Relaxed structures: C2/m Ni3Sn4(100) on P-1 HfZrO4(001) [baddeleyite (001)]

4 cells of Ni3Sn4(100) on 3 of HfZrO4(001), with [001] along [100]; the film is strained by −1.6% and −3.6% in the plane and +2.5% along its normal. The learned potential PET-MAD placed the film on the substrate, for up to three pairs of terminations. DFT then relaxed up to 6 Å on each side of the interface, with the rest of the substrate held and the rest of the film rigid, and the same atoms of each slab alone.

The interface (24 Hf, 24 Ni, 96 O, 32 Sn and 24 Zr atoms), relaxed in r2SCAN+rVV10:
200
Lattice="5.1182 0 0 0.0374 15.5807 0 0 0 46.08" pbc="T T F"
O 2.811 3.72 6.703
O 2.823 8.914 6.703
O 2.836 14.107 6.703
O 5.106 1.075 7.046
O 5.119 6.268 7.046
O 5.131 11.462 7.046
Zr 1.569 5.01 7.599
Zr 1.582 10.203 7.599
Zr 1.594 15.397 7.599
Hf 3.939 2.48 7.88
Hf 3.952 7.673 7.88
Hf 3.964 12.867 7.88
O 0.357 3.677 8.362
O 0.369 8.871 8.362
O 0.382 14.064 8.362
O 2.361 1.356 8.769
O 2.374 6.55 8.769
O 2.386 11.743 8.769
O 2.75 3.999 9.273
O 2.763 9.192 9.273
O 2.775 14.386 9.273
O 4.689 1.725 9.81
O 4.702 6.919 9.81
O 4.714 12.112 9.81
Hf 1.266 2.856 10.185
Hf 1.278 8.049 10.185
Hf 1.291 13.243 10.185
Zr 3.507 0.26 10.566
Zr 3.519 5.453 10.566
Zr 3.532 10.647 10.566
O 0.067 4.308 10.93
O 0.08 9.502 10.93
O 0.092 14.695 10.93
O 1.918 1.36 11.526
O 1.931 6.553 11.526
O 1.943 11.747 11.526
O 2.393 3.861 11.835
O 2.406 9.055 11.835
O 2.418 14.248 11.835
O 4.216 0.894 12.521
O 4.229 6.088 12.521
O 4.241 11.281 12.521
Zr 0.838 4.999 12.796
Zr 0.851 10.193 12.796
Zr 0.863 15.386 12.796
Hf 3.048 2.41 13.224
Hf 3.06 7.604 13.224
Hf 3.073 12.798 13.224
O 4.775 3.48 13.501
O 4.788 8.674 13.501
O 4.8 13.867 13.501
O 1.483 1.296 14.205
O 1.496 6.489 14.205
O 1.508 11.683 14.205
O 1.979 3.943 14.421
O 1.992 9.136 14.421
O 2.004 14.33 14.421
O 3.805 1.758 15.124
O 3.818 6.952 15.124
O 3.83 12.145 15.124
Hf 0.415 2.828 15.402
Hf 0.427 8.021 15.402
Hf 0.44 13.215 15.402
Zr 2.624 0.239 15.83
Zr 2.637 5.433 15.83
Zr 2.649 10.626 15.83
O 4.364 4.344 16.105
O 4.377 9.538 16.105
O 4.389 14.731 16.105
O 1.045 1.368 16.817
O 1.057 6.561 16.817
O 1.069 11.755 16.817
O 1.555 3.859 17.033
O 1.568 9.053 17.033
O 1.58 14.246 17.033
O 3.354 0.883 17.745
O 3.366 6.077 17.745
O 3.379 11.27 17.745
Zr 5.094 4.988 18.02
Zr 5.106 10.182 18.02
Zr 5.119 15.375 18.02
Hf 2.185 2.399 18.448
Hf 2.198 7.593 18.448
Hf 2.21 12.786 18.448
O 3.913 3.469 18.725
O 3.925 8.663 18.725
O 3.938 13.856 18.725
O 0.621 1.284 19.429
O 0.633 6.478 19.429
O 0.646 11.672 19.429
O 1.117 3.932 19.645
O 1.129 9.125 19.645
O 1.142 14.319 19.645
O 2.943 1.747 20.349
O 2.955 6.941 20.349
O 2.968 12.134 20.349
Hf 4.67 2.817 20.626
Hf 4.683 8.01 20.626
Hf 4.695 13.204 20.626
Zr 1.762 0.228 21.053
Zr 1.774 5.421 21.053
Zr 1.787 10.615 21.053
O 3.502 4.333 21.329
O 3.514 9.526 21.329
O 3.527 14.72 21.329
O 0.196 1.361 22.026
O 0.208 6.554 22.029
O 0.221 11.745 22.011
O 0.696 3.864 22.293
O 0.699 9.053 22.314
O 0.706 14.245 22.299
O 2.499 0.857 22.951
O 2.519 6.076 22.959
O 2.528 11.271 22.951
Zr 4.225 4.968 23.271
Zr 4.224 10.161 23.275
Zr 4.245 15.352 23.269
Hf 1.341 2.373 23.651
Hf 1.341 7.567 23.677
Hf 1.336 12.754 23.658
O 3.114 3.395 23.887
O 3.061 8.665 24.003
O 3.073 13.843 23.966
O 4.928 1.238 24.604
O 4.936 6.436 24.62
O 4.943 11.63 24.568
O 0.323 3.872 25.004
O 0.292 14.267 25.025
O 0.26 9.077 25.059
O 2.173 1.652 25.513
O 2.179 6.837 25.518
O 2.145 12.043 25.542
Hf 3.827 2.714 25.842
Hf 3.814 7.917 25.929
Hf 3.787 13.159 25.879
Zr 1.017 0.21 26.284
Zr 1.067 5.385 26.261
Zr 1.006 10.596 26.291
O 2.878 4.403 26.359
O 2.776 14.747 26.615
O 2.633 9.376 26.682
O 4.626 11.759 27.057
O 4.936 1.589 27.197
O 4.936 6.706 27.212
Ni 2.817 4.161 28.211
Ni 2.7 8.748 28.475
Ni 3.453 11.995 28.54
Ni 2.634 15.152 28.498
Sn 3.702 1.968 28.96
Sn 3.703 6.348 28.988
Sn 4.899 14.067 29.055
Sn 4.839 9.91 29.158
Sn 1.131 4.203 29.98
Sn 1.604 12.001 30.215
Sn 1.357 0.436 30.43
Sn 1.383 7.95 30.438
Ni 3.794 4.194 30.612
Ni 3.913 0.294 30.809
Ni 3.922 8.075 30.845
Ni 4.139 11.977 30.93
Ni 0.207 2.334 31.629
Ni 0.221 6.051 31.642
Ni 0.391 10.008 31.739
Ni 0.39 13.964 31.707
Sn 2.785 2.378 32.181
Sn 2.79 5.994 32.187
Sn 2.902 10.046 32.204
Sn 2.91 13.929 32.197
Sn 5.061 0.33 33.373
Sn 5.108 4.192 33.392
Sn 5.078 8.055 33.382
Sn 5.136 11.991 33.391
Ni 1.373 2.245 34.247
Ni 1.383 6.14 34.247
Ni 1.392 10.035 34.247
Ni 1.402 13.93 34.247
Sn 2.736 0.297 35.155
Sn 2.745 4.192 35.155
Sn 2.755 8.088 35.155
Sn 2.764 11.983 35.155
Sn 5.063 2.244 36.318
Sn 5.073 6.139 36.318
Sn 5.082 10.034 36.318
Sn 5.091 13.93 36.318
Ni 2.459 2.247 36.821
Ni 2.468 6.143 36.821
Ni 2.478 10.038 36.821
Ni 2.487 13.933 36.821
Ni 3.947 0.297 37.553
Ni 3.956 4.193 37.553
Ni 3.966 8.088 37.553
Ni 3.975 11.983 37.553
Sn 1.318 0.299 38.37
Sn 1.327 4.194 38.37
Sn 1.337 8.09 38.37
Sn 1.346 11.985 38.37
Sn 3.546 2.249 39.333
Sn 3.556 6.144 39.333
Sn 3.565 10.039 39.333
Sn 3.575 13.934 39.333

The strained slab of C2/m Ni3Sn4(100) alone (24 Ni and 32 Sn atoms), relaxed in r2SCAN+rVV10:
56
Lattice="5.1182 0 0 0.0374 15.5807 0 0 0 25.6" pbc="T T F"
Sn 5.107 9.555 7.107
Sn 3.606 6.955 7.808
Ni 2.554 9.307 7.942
Ni 3.505 4.537 8.03
Ni 3.792 11.479 8.026
Sn 4.814 13.835 8.22
Sn 4.178 2.163 8.351
Sn 1.367 11.443 9.065
Ni 2.395 13.722 9.059
Sn 1.268 4.38 9.221
Sn 1.426 0.467 9.266
Sn 1.222 8.022 9.569
Ni 3.905 0.207 10.049
Ni 3.861 8.116 10.108
Ni 4.029 12.002 10.241
Ni 3.979 4.177 10.275
Ni 0.285 2.19 10.825
Ni 0.402 13.974 10.858
Ni 0.273 6.13 10.963
Ni 0.304 10.052 10.992
Sn 2.795 2.252 11.385
Sn 2.807 6.125 11.388
Sn 2.836 10.049 11.408
Sn 2.901 13.908 11.493
Sn 0.001 0.299 12.567
Sn 5.124 4.169 12.625
Sn 5.101 8.094 12.645
Sn 0.047 12.012 12.62
Ni 1.401 2.248 13.496
Ni 1.411 6.144 13.496
Ni 1.42 10.039 13.496
Ni 1.43 13.934 13.496
Sn 2.764 0.301 14.404
Sn 2.773 4.196 14.404
Sn 2.782 8.091 14.404
Sn 2.792 11.986 14.404
Sn 5.091 2.248 15.567
Sn 5.101 6.143 15.567
Sn 5.11 10.038 15.567
Sn 5.119 13.933 15.567
Ni 2.487 2.251 16.07
Ni 2.496 6.146 16.07
Ni 2.506 10.041 16.07
Ni 2.515 13.937 16.07
Ni 3.975 0.301 16.802
Ni 3.984 4.196 16.802
Ni 3.993 8.092 16.802
Ni 4.003 11.987 16.802
Sn 1.346 0.303 17.619
Sn 1.355 4.198 17.619
Sn 1.365 8.093 17.619
Sn 1.374 11.989 17.619
Sn 3.574 2.253 18.582
Sn 3.584 6.148 18.582
Sn 3.593 10.043 18.582
Sn 3.602 13.938 18.582

The interface (24 Hf, 24 Ni, 96 O, 32 Sn and 24 Zr atoms), relaxed in r2SCAN+rVV10:
200
Lattice="5.1182 0 0 0.0374 15.5807 0 0 0 46.08" pbc="T T F"
O 3.239 4.133 6.718
O 3.251 9.326 6.718
O 3.264 14.52 6.718
O 0.469 1.612 7.039
O 0.481 6.806 7.039
O 0.494 11.999 7.039
Hf 2.005 2.866 7.642
Hf 2.018 8.06 7.642
Hf 2.03 13.253 7.642
Zr 4.379 0.219 7.847
Zr 4.391 5.413 7.847
Zr 4.404 10.606 7.847
O 0.769 4.178 8.383
O 0.782 9.371 8.383
O 0.794 14.565 8.383
O 2.803 1.336 8.778
O 2.816 6.529 8.778
O 2.828 11.723 8.778
O 3.156 3.843 9.301
O 3.169 9.036 9.301
O 3.181 14.23 9.301
O 5.11 0.973 9.818
O 5.123 6.166 9.818
O 5.135 11.36 9.818
Zr 1.675 5.004 10.211
Zr 1.688 10.198 10.211
Zr 1.7 15.391 10.211
Hf 3.931 2.415 10.594
Hf 3.944 7.608 10.594
Hf 3.956 12.802 10.594
O 0.477 3.546 10.959
O 0.489 8.74 10.959
O 0.502 13.933 10.959
O 2.355 1.329 11.545
O 2.368 6.522 11.545
O 2.38 11.716 11.545
O 2.816 3.974 11.862
O 2.829 9.168 11.862
O 2.841 14.361 11.862
O 4.668 1.769 12.533
O 4.68 6.963 12.533
O 4.693 12.156 12.533
Hf 1.277 2.839 12.81
Hf 1.29 8.033 12.81
Hf 1.302 13.226 12.81
Zr 3.487 0.25 13.238
Zr 3.499 5.444 13.238
Zr 3.512 10.637 13.238
O 0.108 4.355 13.513
O 0.121 9.549 13.513
O 0.133 14.742 13.513
O 1.907 1.379 14.225
O 1.92 6.572 14.225
O 1.932 11.766 14.225
O 2.418 3.871 14.441
O 2.43 9.064 14.441
O 2.443 14.258 14.441
O 4.216 0.894 15.153
O 4.229 6.088 15.153
O 4.241 11.281 15.153
Zr 0.838 4.999 15.429
Zr 0.851 10.193 15.429
Zr 0.863 15.386 15.429
Hf 3.048 2.41 15.857
Hf 3.06 7.604 15.857
Hf 3.073 12.798 15.857
O 4.775 3.48 16.134
O 4.788 8.674 16.134
O 4.8 13.867 16.134
O 1.483 1.296 16.837
O 1.496 6.489 16.837
O 1.508 11.683 16.837
O 1.979 3.943 17.053
O 1.992 9.136 17.053
O 2.004 14.33 17.053
O 3.805 1.758 17.757
O 3.818 6.952 17.757
O 3.83 12.145 17.757
Hf 0.415 2.828 18.034
Hf 0.427 8.021 18.034
Hf 0.44 13.215 18.034
Zr 2.624 0.239 18.462
Zr 2.637 5.433 18.462
Zr 2.649 10.626 18.462
O 4.364 4.344 18.737
O 4.377 9.538 18.737
O 4.389 14.731 18.737
O 1.045 1.368 19.449
O 1.057 6.561 19.449
O 1.069 11.755 19.449
O 1.555 3.859 19.665
O 1.568 9.053 19.665
O 1.58 14.246 19.665
O 3.354 0.883 20.377
O 3.366 6.077 20.377
O 3.379 11.27 20.377
Zr 5.094 4.988 20.653
Zr 5.106 10.182 20.653
Zr 5.119 15.375 20.653
Hf 2.185 2.399 21.081
Hf 2.198 7.593 21.081
Hf 2.21 12.786 21.081
O 3.913 3.469 21.358
O 3.925 8.663 21.358
O 3.938 13.856 21.358
O 0.645 6.467 22.048
O 0.658 11.663 22.033
O 0.634 1.273 22.051
O 1.119 3.918 22.312
O 1.118 9.119 22.321
O 1.137 14.309 22.331
O 2.959 1.737 22.973
O 2.961 6.955 22.963
O 2.978 12.122 22.965
Hf 4.658 2.832 23.281
Hf 4.661 8.032 23.284
Hf 4.669 13.216 23.283
Zr 1.779 0.233 23.692
Zr 1.795 5.434 23.666
Zr 1.783 10.63 23.68
O 3.558 4.393 23.91
O 3.514 9.529 24
O 3.527 14.7 24.03
O 0.256 1.396 24.647
O 0.257 6.594 24.634
O 0.272 11.781 24.592
O 0.75 3.916 25.028
O 0.717 9.1 25.054
O 0.715 14.296 25.075
O 2.612 0.974 25.54
O 2.616 6.174 25.527
O 2.58 11.356 25.571
Zr 4.262 5.087 25.896
Zr 4.218 10.22 25.954
Zr 4.27 15.45 25.998
Hf 1.478 2.406 26.247
Hf 1.447 7.585 26.284
Hf 1.431 12.791 26.284
O 3.247 3.421 26.385
O 3.142 8.628 26.635
O 3.035 14.003 26.704
O 5.054 11.691 27.078
O 0.287 6.246 27.239
O 0.244 1.163 27.252
Ni 3.225 3.68 28.227
Ni 3.11 8.203 28.492
Ni 3.85 11.52 28.54
Ni 3.119 14.657 28.49
Sn 4.109 1.498 29.003
Sn 4.174 5.846 28.997
Sn 0.149 9.422 29.08
Sn 0.186 13.567 29.137
Sn 1.556 3.643 30.013
Sn 2.017 11.45 30.22
Sn 1.789 7.44 30.406
Sn 1.826 15.498 30.46
Ni 4.211 3.657 30.629
Ni 4.342 7.577 30.803
Ni 4.555 11.473 30.926
Ni 4.363 15.364 30.86
Ni 0.627 5.543 31.613
Ni 0.629 1.807 31.663
Ni 0.798 9.483 31.709
Ni 0.817 13.431 31.738
Sn 3.202 1.864 32.207
Sn 3.204 5.498 32.185
Sn 3.316 9.519 32.199
Sn 3.328 13.397 32.211
Sn 0.402 3.683 33.391
Sn 0.376 7.538 33.371
Sn 0.431 11.456 33.395
Sn 0.393 15.386 33.392
Ni 1.786 1.721 34.251
Ni 1.796 5.617 34.251
Ni 1.805 9.512 34.251
Ni 1.814 13.407 34.251
Sn 3.158 3.669 35.159
Sn 3.168 7.564 35.159
Sn 3.177 11.459 35.159
Sn 3.186 15.354 35.159
Sn 0.358 1.721 36.322
Sn 0.367 5.616 36.322
Sn 0.377 9.511 36.322
Sn 0.386 13.406 36.322
Ni 2.872 1.724 36.826
Ni 2.881 5.619 36.826
Ni 2.891 9.514 36.826
Ni 2.9 13.409 36.826
Ni 4.369 3.669 37.557
Ni 4.378 7.564 37.557
Ni 4.388 11.46 37.557
Ni 4.397 15.355 37.557
Sn 1.74 3.671 38.375
Sn 1.75 7.566 38.375
Sn 1.759 11.461 38.375
Sn 1.768 15.357 38.375
Sn 3.959 1.726 39.337
Sn 3.969 5.621 39.337
Sn 3.978 9.516 39.337
Sn 3.987 13.411 39.337

The interface (24 Hf, 24 Ni, 96 O, 32 Sn and 24 Zr atoms), relaxed in r2SCAN+rVV10:
200
Lattice="5.1182 0 0 0.0374 15.5807 0 0 0 48" pbc="T T F"
O 2.811 3.72 7.38
O 2.823 8.914 7.38
O 2.836 14.107 7.38
O 5.106 1.075 7.723
O 5.119 6.268 7.723
O 5.131 11.462 7.723
Zr 1.569 5.01 8.276
Zr 1.582 10.203 8.276
Zr 1.594 15.397 8.276
Hf 3.939 2.48 8.557
Hf 3.952 7.673 8.557
Hf 3.964 12.867 8.557
O 0.357 3.677 9.039
O 0.369 8.871 9.039
O 0.382 14.064 9.039
O 2.361 1.356 9.446
O 2.374 6.55 9.446
O 2.386 11.743 9.446
O 2.75 3.999 9.95
O 2.763 9.192 9.95
O 2.775 14.386 9.95
O 4.689 1.725 10.487
O 4.702 6.919 10.487
O 4.714 12.112 10.487
Hf 1.266 2.856 10.862
Hf 1.278 8.049 10.862
Hf 1.291 13.243 10.862
Zr 3.507 0.26 11.243
Zr 3.519 5.453 11.243
Zr 3.532 10.647 11.243
O 0.067 4.308 11.607
O 0.08 9.502 11.607
O 0.092 14.695 11.607
O 1.918 1.36 12.202
O 1.931 6.553 12.202
O 1.943 11.747 12.202
O 2.393 3.861 12.512
O 2.406 9.055 12.512
O 2.418 14.248 12.512
O 4.216 0.894 13.198
O 4.229 6.088 13.198
O 4.241 11.281 13.198
Zr 0.838 4.999 13.473
Zr 0.851 10.193 13.473
Zr 0.863 15.386 13.473
Hf 3.048 2.41 13.901
Hf 3.06 7.604 13.901
Hf 3.073 12.798 13.901
O 4.775 3.48 14.178
O 4.788 8.674 14.178
O 4.8 13.867 14.178
O 1.483 1.296 14.882
O 1.496 6.489 14.882
O 1.508 11.683 14.882
O 1.979 3.943 15.098
O 1.992 9.136 15.098
O 2.004 14.33 15.098
O 3.805 1.758 15.801
O 3.818 6.952 15.801
O 3.83 12.145 15.801
Hf 0.415 2.828 16.078
Hf 0.427 8.021 16.078
Hf 0.44 13.215 16.078
Zr 2.624 0.239 16.506
Zr 2.637 5.433 16.506
Zr 2.649 10.626 16.506
O 4.364 4.344 16.782
O 4.377 9.538 16.782
O 4.389 14.731 16.782
O 1.045 1.368 17.494
O 1.057 6.561 17.494
O 1.069 11.755 17.494
O 1.555 3.859 17.71
O 1.568 9.053 17.71
O 1.58 14.246 17.71
O 3.354 0.883 18.422
O 3.366 6.077 18.422
O 3.379 11.27 18.422
Zr 5.094 4.988 18.697
Zr 5.106 10.182 18.697
Zr 5.119 15.375 18.697
Hf 2.185 2.399 19.125
Hf 2.198 7.593 19.125
Hf 2.21 12.786 19.125
O 3.913 3.469 19.402
O 3.925 8.663 19.402
O 3.938 13.856 19.402
O 0.621 1.284 20.106
O 0.633 6.478 20.106
O 0.646 11.672 20.106
O 1.117 3.932 20.322
O 1.129 9.125 20.322
O 1.142 14.319 20.322
O 2.943 1.747 21.025
O 2.955 6.941 21.025
O 2.968 12.134 21.025
Hf 4.67 2.817 21.302
Hf 4.683 8.01 21.302
Hf 4.695 13.204 21.302
Zr 1.762 0.228 21.73
Zr 1.774 5.421 21.73
Zr 1.787 10.615 21.73
O 3.502 4.333 22.006
O 3.514 9.526 22.006
O 3.527 14.72 22.006
O 0.196 1.357 22.697
O 0.204 6.551 22.703
O 0.215 11.744 22.694
O 0.692 3.855 22.984
O 0.699 9.051 22.974
O 0.707 14.242 22.975
O 2.504 0.881 23.637
O 2.506 6.06 23.644
O 2.527 11.277 23.623
Zr 4.241 10.18 23.935
Zr 4.256 15.383 23.943
Zr 4.219 4.962 23.958
Hf 1.323 7.557 24.343
Hf 1.326 12.747 24.334
Hf 1.339 2.382 24.36
O 3.071 8.652 24.588
O 3.062 13.858 24.625
O 3.095 3.424 24.656
O 4.963 1.244 25.274
O 4.922 6.432 25.289
O 4.935 11.636 25.263
O 0.281 3.897 25.7
O 0.297 9.119 25.69
O 0.294 14.275 25.685
O 2.154 6.886 26.22
O 2.168 12.001 26.21
O 2.192 1.647 26.255
Hf 3.752 8.024 26.508
Hf 3.764 13.175 26.507
Hf 3.814 2.812 26.625
Zr 1.083 0.167 26.924
Zr 1.016 5.409 26.969
Zr 1.075 10.562 27.004
O 2.676 4.313 27.25
O 2.778 9.529 27.332
O 2.75 14.608 27.37
O 4.741 1.374 27.819
O 4.897 7.039 27.828
O 4.862 12.039 27.789
Sn 0.262 4.21 29.59
Sn 0.306 7.978 29.677
Sn 0.191 0.767 29.828
Sn 0.218 12.213 29.816
Ni 1.449 10.127 30.373
Ni 1.468 14.246 30.508
Ni 1.564 6.111 30.693
Ni 1.604 2.518 30.826
Sn 2.894 12.152 31.247
Sn 2.996 8.187 31.25
Sn 2.991 0.496 31.428
Sn 3.182 4.361 31.42
Sn 0.093 10.197 32.527
Sn 0.124 14.08 32.622
Sn 0.135 6.341 32.661
Sn 0.145 2.412 32.763
Ni 2.645 10.181 32.879
Ni 2.679 14.06 32.98
Ni 2.703 6.342 33.085
Ni 2.714 2.419 33.161
Ni 4.112 12.119 33.934
Ni 4.13 0.429 33.996
Ni 4.157 4.386 34.02
Ni 4.128 8.296 33.979
Sn 1.597 0.413 34.516
Sn 1.61 4.401 34.509
Sn 1.592 8.308 34.473
Sn 1.581 12.111 34.454
Sn 3.829 2.415 35.685
Sn 3.838 6.31 35.685
Sn 3.848 10.205 35.685
Sn 3.857 14.1 35.685
Ni 0.099 0.465 36.529
Ni 0.108 4.36 36.529
Ni 0.117 8.255 36.529
Ni 0.127 12.15 36.529
Sn 1.49 2.41 37.412
Sn 1.499 6.305 37.412
Sn 1.509 10.2 37.412
Sn 1.518 14.096 37.412
Sn 3.871 0.461 38.701
Sn 3.88 4.356 38.701
Sn 3.889 8.251 38.701
Sn 3.899 12.147 38.701
Ni 1.275 0.464 39.062
Ni 1.285 4.359 39.062
Ni 1.294 8.254 39.062
Ni 1.303 12.149 39.062
Ni 2.732 2.411 39.788
Ni 2.741 6.306 39.788
Ni 2.75 10.201 39.788
Ni 2.76 14.096 39.788
Sn 0.228 2.409 40.587
Sn 0.238 6.304 40.587
Sn 0.247 10.199 40.587
Sn 0.256 14.095 40.587

The strained slab of C2/m Ni3Sn4(100) alone (24 Ni and 32 Sn atoms), relaxed in r2SCAN+rVV10:
56
Lattice="5.1182 0 0 0.0374 15.5807 0 0 0 24" pbc="T T F"
Sn 0.355 0.545 6.498
Sn 0.364 4.441 6.498
Sn 0.373 8.336 6.498
Sn 0.383 12.231 6.498
Ni 1.6 2.49 7.502
Ni 1.61 6.385 7.502
Ni 1.619 10.281 7.502
Ni 1.628 14.176 7.502
Sn 3.105 0.54 8.229
Sn 3.115 4.435 8.229
Sn 3.124 8.33 8.229
Sn 3.133 12.225 8.229
Sn 0.151 2.487 9.464
Sn 0.16 6.382 9.464
Sn 0.17 10.277 9.464
Sn 0.179 14.172 9.464
Ni 2.722 2.488 9.969
Ni 2.731 6.383 9.969
Ni 2.74 10.278 9.969
Ni 2.75 14.173 9.969
Ni 4.151 0.539 10.868
Ni 4.16 4.434 10.868
Ni 4.169 8.33 10.868
Ni 4.178 12.225 10.868
Sn 1.596 0.541 11.348
Sn 1.605 4.436 11.348
Sn 1.615 8.331 11.348
Sn 1.624 12.226 11.348
Sn 3.855 2.488 12.56
Sn 3.864 6.383 12.56
Sn 3.873 10.278 12.56
Sn 3.883 14.173 12.56
Ni 0.124 0.538 13.405
Ni 0.134 4.433 13.405
Ni 0.143 8.328 13.405
Ni 0.152 12.223 13.405
Sn 1.516 2.483 14.288
Sn 1.525 6.378 14.288
Sn 1.534 10.274 14.288
Sn 1.544 14.169 14.288
Sn 3.896 0.534 15.577
Sn 3.906 4.429 15.577
Sn 3.915 8.325 15.577
Sn 3.925 12.22 15.577
Ni 1.301 0.537 15.938
Ni 1.31 4.432 15.938
Ni 1.32 8.327 15.938
Ni 1.329 12.223 15.938
Ni 2.757 2.484 16.663
Ni 2.767 6.379 16.663
Ni 2.776 10.274 16.663
Ni 2.785 14.169 16.663
Sn 0.254 2.482 17.462
Sn 0.263 6.378 17.462
Sn 0.273 10.273 17.462
Sn 0.282 14.168 17.462
